Relaxed structures from a DFT study of gaseous TeCl(OiPr); name: chloro(isopropoxo)tellurium

They can include metastable forms and fragments. An ion may have rearranged or come apart. Learned potentials proposed many of the starting structures.

The neutral form of TeCl(OiPr) (3 C, 1 Cl, 7 H, 1 O and 1 Te atoms, singlet), relaxed in ωB97X-D3(BJ):
13
pbc="F F F"
Te 0.525 -1.615 2.305
Cl -1.695 -2.281 2.514
C 0.903 1.169 0.184
C -0.109 0.044 0.017
C -0.562 -0.142 -1.422
O 0.476 -1.215 0.425
H 0.467 2.132 -0.122
H 1.793 0.974 -0.434
H 1.216 1.259 1.236
H -0.991 0.242 0.652
H -1.284 -0.968 -1.493
H 0.3 -0.376 -2.066
H -1.039 0.777 -1.796

The cation of TeCl(OiPr) (3 C, 1 Cl, 7 H, 1 O and 1 Te atoms, charge +1, doublet), relaxed in ωB97X-D3(BJ):
13
pbc="F F F"
Te -2.695 0.229 -1.094
Cl -3.268 -0.278 1.019
C 0.254 -1.267 0.021
C 0.037 0.227 0.151
C 1.28 1.07 -0.04
O -0.901 0.665 -0.928
H -0.682 -1.833 0.159
H 0.953 -1.6 0.802
H 0.689 -1.514 -0.959
H -0.461 0.477 1.101
H 1.046 2.142 0.016
H 1.755 0.852 -1.008
H 1.995 0.831 0.761

The anion of TeCl(OiPr) (3 C, 1 Cl, 7 H, 1 O and 1 Te atoms, charge -1, doublet), relaxed in ωB97X-D3(BJ):
13
pbc="F F F"
Te -0.721 1.599 2.207
Cl -0.424 3.599 3.96
C 1.272 -0.611 -0.026
C -0.101 0.021 -0.267
C -0.867 -0.703 -1.377
O -0.868 -0.005 0.91
H 1.802 -0.055 0.765
H 1.151 -1.655 0.309
H 1.893 -0.599 -0.939
H 0.063 1.073 -0.588
H -0.309 -0.687 -2.33
H -1.044 -1.753 -1.09
H -1.846 -0.224 -1.534

The neutral form of Te(OiPr) (3 C, 7 H, 1 O and 1 Te atoms, doublet), relaxed in ωB97X-D3(BJ):
12
pbc="F F F"
Te 2.506 -1.266 -1.378
C -0.05 0.77 1.216
C 0.304 0.173 -0.134
C -0.875 -0.523 -0.793
O 1.361 -0.775 0.1
H 0.824 1.246 1.666
H -0.838 1.519 1.105
H -0.404 -0.012 1.891
H 0.681 0.96 -0.8
H -1.693 0.182 -0.959
H -0.582 -0.941 -1.76
H -1.234 -1.334 -0.154

The cation of Te(OiPr) (3 C, 7 H, 1 O and 1 Te atoms, charge +1, triplet), relaxed in ωB97X-D3(BJ):
12
pbc="F F F"
Te 2.073 -1.913 -0.001
C 0.069 0.616 1.194
C 0.223 0.418 -0.297
C -0.861 -0.415 -0.942
O 1.544 -0.229 -0.558
H 0.915 1.163 1.611
H -0.839 1.19 1.389
H -0.034 -0.347 1.707
H 0.35 1.371 -0.812
H -1.816 0.107 -0.855
H -0.657 -0.58 -2.002
H -0.967 -1.38 -0.434

The anion of Te(OiPr) (3 C, 7 H, 1 O and 1 Te atoms, charge -1, singlet), relaxed in ωB97X-D3(BJ):
12
pbc="F F F"
Te 2.513 -1.278 -1.474
C -0.068 0.774 1.221
C 0.331 0.149 -0.115
C -0.867 -0.519 -0.79
O 1.358 -0.768 0.137
H 0.797 1.262 1.679
H -0.867 1.514 1.09
H -0.421 -0.006 1.903
H 0.696 0.95 -0.782
H -1.655 0.209 -1.017
H -0.541 -0.993 -1.719
H -1.277 -1.292 -0.132
